Relaxed structures from a DFT study of interstitial O at the metastable form of the coincidence interface of C54 TiSi2(001) with N-terminated wurtzite AlN(000-1)

They can include metastable forms and reference structures, such as a clean host or a free molecule. Learned potentials proposed many of the starting structures, and made any amorphous part.

A periodic cell (Al36N36OSi54Ti27), relaxed in r2SCAN with the first 30 atoms held:
154
Lattice="9.5153 0 0 4.7153 8.2648 0 0.8578 1.5843 25.1035" pbc="T T T"
N 3.264 2.288 20.747
N 4.846 5.055 20.742
N 11.171 5.067 20.727
N 8.016 5.071 20.821
N 9.573 7.799 20.839
N 6.41 7.801 20.876
N 6.425 2.31 20.958
N 9.617 2.317 20.951
N 12.746 7.788 20.97
Al 4.761 3.267 21.393
Al 11.278 3.281 21.377
Al 6.401 5.943 21.395
Al 12.765 5.861 21.38
Al 9.617 5.959 21.353
Al 7.999 8.756 21.404
Al 8.016 3.275 21.486
Al 11.121 8.715 21.503
Al 14.354 8.726 21.539
Si 3.304 4.128 23.579
Ti 5.778 2.685 23.942
Si 5.774 5.519 23.864
Si 10.285 5.495 23.869
Si 7.996 9.505 23.86
Ti 10.445 2.698 23.997
Si 8.1 3.957 23.974
Ti 8.064 6.863 24.004
Ti 12.829 6.898 23.989
Si 5.597 8.288 24.005
Si 10.604 8.311 23.977
Si 12.884 9.576 24.112
Si 3.609 1.789 0.904
Ti 10.81 3.178 0.852
Si 1.363 0.449 0.964
Si 6.066 0.439 1.008
Si 8.414 1.785 1.011
Ti 6.043 3.185 0.964
Si 3.701 4.575 0.958
Si 8.465 4.578 0.972
Si 5.981 5.923 0.993
Si 10.76 5.918 1.003
Ti 8.393 7.309 0.953
Ti 13.166 7.308 1.101
Si 3.718 0.464 3.082
Si 1.255 1.805 3.075
Si 6.017 1.793 3.118
Ti 3.675 3.164 3.091
Ti 8.417 3.193 3.12
Si 10.835 4.535 3.076
Si 6.072 4.572 3.116
Si 3.622 5.877 3.147
Si 8.368 5.925 3.107
Ti 6.018 7.322 3.113
Ti 10.785 7.305 3.127
Si 8.462 0.464 3.15
Ti 2.483 1.107 5.229
Ti 7.237 1.113 5.247
Si 4.88 2.495 5.243
Si 9.645 2.493 5.228
Si 2.445 3.837 5.205
Si 7.199 3.864 5.239
Ti 9.605 5.233 5.216
Si 12.003 6.64 5.239
Si 7.247 6.653 5.248
Si 4.789 7.983 5.242
Si 9.536 7.978 5.233
Ti 4.846 5.244 5.257
Si 7.238 2.498 7.338
Ti 12.017 5.229 7.317
Ti 4.895 1.069 7.388
Ti 9.67 1.106 7.374
Si 2.521 2.509 7.352
Si 4.829 3.85 7.359
Si 9.608 3.874 7.36
Ti 7.185 5.273 7.384
Si 9.61 6.623 7.351
Si 4.852 6.699 7.383
Si 7.162 7.974 7.397
Si 11.974 7.972 7.403
Si 8.458 1.889 9.332
Si 3.669 1.86 9.408
Si 10.851 5.842 9.378
Ti 6.126 3.247 9.487
Ti 10.786 3.164 9.525
Si 3.793 4.631 9.484
Si 8.473 4.617 9.457
Si 10.658 8.281 9.539
Si 5.921 6.047 9.552
Ti 8.279 7.274 9.612
Ti 13.082 7.363 9.705
Si 5.994 8.63 9.703
O 6.272 2.372 11.418
Ti 4.237 3.156 11.475
Ti 8.204 3.185 11.496
Ti 9.682 5.708 11.522
Si 6.864 0.751 11.606
Si 9.324 0.834 11.632
Si 7.095 5.635 11.576
Si 8.039 8.947 11.605
Si 12.477 5.601 11.747
Si 11.232 3.572 11.946
N 6.454 5.953 13.347
N 7.979 8.719 13.446
N 11.194 8.748 13.357
N 14.357 8.723 13.422
N 12.785 5.992 13.541
N 4.788 3.233 13.556
N 8.031 3.194 13.601
N 9.621 6.012 13.584
N 11.145 3.227 13.71
Al 6.404 2.354 14.002
Al 4.861 5.047 14.002
Al 8.05 5.032 14.014
Al 6.409 7.766 13.963
Al 9.595 7.821 13.997
Al 12.771 7.814 14.019
Al 3.254 2.301 14.074
Al 9.566 2.278 14.108
Al 11.169 5.107 14.126
N 6.43 2.287 15.92
N 4.857 5.076 15.919
N 8.005 5.059 15.934
N 6.399 7.803 15.878
N 12.751 7.835 15.911
N 9.598 7.85 15.904
N 3.255 2.281 15.967
N 9.597 2.268 15.99
N 11.192 5.072 16.003
Al 4.855 3.218 16.454
Al 8.007 3.212 16.489
Al 11.179 3.209 16.49
Al 6.434 5.982 16.482
Al 9.582 6.001 16.461
Al 12.785 6 16.482
Al 7.987 8.717 16.48
Al 14.337 8.719 16.528
Al 11.171 8.75 16.516
N 4.866 3.216 18.36
N 8.017 3.214 18.416
N 11.178 3.213 18.381
N 6.432 5.991 18.37
N 9.582 5.996 18.356
N 12.779 6.006 18.371
N 7.987 8.71 18.372
N 11.178 8.738 18.43
N 14.334 8.725 18.437
Al 3.267 2.295 18.879
Al 4.848 5.06 18.881
Al 8.012 5.065 18.922
Al 11.178 5.068 18.856
Al 9.577 7.811 18.942
Al 6.433 2.311 18.995
Al 9.611 2.305 18.994
Al 6.412 7.806 18.976
Al 12.757 7.806 19.019
